Relaxed point defects in PtGe2 (Pnnm)

Each is one defect in a periodic cell, named by the atoms that it adds and removes. Nearby atoms may have rearranged, and its site needn't be the most stable one. Unless it was free, the lattice is the bulk crystal's, which may come from another functional.

Si in place of one Pt atom (Ge32Pt15Si), relaxed in r2SCAN:
48
Lattice="-5.7629 -6.2267 5.9234 5.7629 -6.2267 5.9234 5.7629 6.2267 5.9234" pbc="T T T"
Si 0 0 0
Pt 0 0 2.756
Ge -0.958 -2.318 2.917
Pt -2.851 -3.089 4.435
Pt 2.841 -3.087 4.44
Ge 1.846 -0.773 4.396
Ge 3.826 0.772 4.431
Pt 0 -6.227 5.923
Ge 0.944 -3.894 5.923
Ge -0.962 -2.301 5.923
Ge 4.753 -2.304 5.923
Pt 0 0 5.923
Pt 5.763 0 5.923
Ge 4.78 3.809 5.923
Ge 1.862 -7.064 7.401
Ge -3.729 -7.034 7.379
Ge -1.862 -5.39 7.401
Ge 3.729 -5.419 7.379
Pt -2.851 -3.089 7.412
Pt 2.841 -3.087 7.407
Ge 3.826 0.772 7.416
Ge 1.846 -0.773 7.451
Ge 6.721 -3.908 8.84
Pt 5.763 0 8.849
Ge -0.964 -8.55 8.901
Pt 0 -6.227 8.922
Ge 0.964 -3.903 8.901
Ge -0.958 -2.318 8.93
Ge 4.799 -2.324 8.869
Ge 6.727 2.324 8.869
Pt 0 0 9.09
Ge 3.917 -5.453 10.319
Ge 1.937 -6.999 10.355
Pt 2.922 -3.139 10.363
Pt 8.614 -3.138 10.358
Ge 2.034 -0.808 10.391
Ge 7.625 -0.837 10.369
Ge 3.901 0.837 10.369
Ge 9.491 0.808 10.391
Ge 0.983 -10.036 11.847
Ge 1.01 -3.922 11.847
Ge 6.725 -3.925 11.847
Ge 4.819 -2.333 11.847
Ge 1.937 -6.999 13.339
Pt 2.922 -3.139 13.331
Pt 8.614 -3.138 13.335
Ge 3.917 -5.453 13.375
Ge 6.721 -3.908 14.854

Si in place of one Ge atom (Ge31Pt16Si), relaxed in r2SCAN:
48
Lattice="-5.7629 -6.2267 5.9234 5.7629 -6.2267 5.9234 5.7629 6.2267 5.9234" pbc="T T T"
Ge -0.971 -2.323 2.983
Pt 0.001 0.002 2.982
Ge 3.863 0.798 4.447
Pt 2.898 3.123 4.434
Pt 2.899 -3.106 4.452
Ge 1.925 -0.783 4.451
Pt 0.004 -6.223 5.925
Ge 0.977 -3.897 5.926
Ge 4.863 -2.374 5.926
Ge -0.974 -2.323 5.926
Ge 4.799 3.936 5.925
Ge -3.854 -7.016 7.415
Ge 1.926 -7.007 7.403
Ge -1.914 -5.447 7.406
Ge 3.869 -5.424 7.407
Pt 2.898 -3.106 7.399
Ge 1.925 -0.784 7.399
Ge 3.863 0.797 7.403
Pt 2.897 3.123 7.419
Ge -0.968 -8.543 8.884
Pt 0.006 -6.22 8.877
Ge 0.975 -3.896 8.876
Ge 6.729 -3.9 8.89
Ge -0.972 -2.323 8.868
Ge 4.795 -2.317 8.891
Pt 0.001 0.002 8.868
Pt 5.769 0.006 8.897
Ge 6.739 2.331 8.9
Pt 2.836 -9.363 10.396
Ge 1.905 -7.021 10.368
Ge 3.845 -5.438 10.37
Pt 2.876 -3.113 10.367
Ge 1.909 -0.789 10.357
Ge 7.689 -0.78 10.371
Ge 3.849 0.78 10.367
Ge 9.631 0.803 10.366
Pt 0.039 -12.386 11.849
Si 1.02 -10.147 11.849
Pt 0.006 -6.229 11.849
Pt 5.764 -6.221 11.848
Ge 0.963 -3.897 11.849
Ge 6.748 -3.896 11.849
Ge 4.797 -2.325 11.849
Pt 2.836 -9.363 13.3
Ge 1.905 -7.021 13.328
Ge 3.844 -5.439 13.326
Pt 2.876 -3.113 13.331
Ge 6.728 -3.9 14.808
